Relaxed crystal structures

Sr4V4O11 (C2/m), relaxed in HSE06:
{"group": "C2/m", "cell": {"a": 10.998, "b": 7.761, "c": 5.496, "beta": 93.31}, "sites": [["Sr", "2a", 0, 0, 0], ["Sr", "2b", 0, 0.5, 0], ["Sr", "4i", 0.2449, 0, 0.4963], ["V", "4e", 0.25, 0.25, 0], ["V", "4h", 0, 0.2386, 0.5], ["O", "2c", 0, 0, 0.5], ["O", "4i", 0.2258, 0, 0.952], ["O", "8j", 0.1142, 0.3017, 0.7222], ["O", "8j", 0.1225, 0.2514, 0.2492]]}

Sr5Mn5O13 (P4/m), relaxed in HSE06:
{"group": "P4/m", "cell": {"a": 8.612, "c": 3.789}, "sites": [["Sr", "1a", 0, 0, 0], ["Sr", "4j", 0.2172, 0.3854, 0], ["Mn", "1d", 0.5, 0.5, 0.5], ["Mn", "4k", 0.1, 0.6946, 0.5], ["O", "1c", 0.5, 0.5, 0], ["O", "4j", 0.0895, 0.6674, 0], ["O", "4k", 0.0957, 0.2157, 0.5], ["O", "4k", 0.2919, 0.5743, 0.5]]}
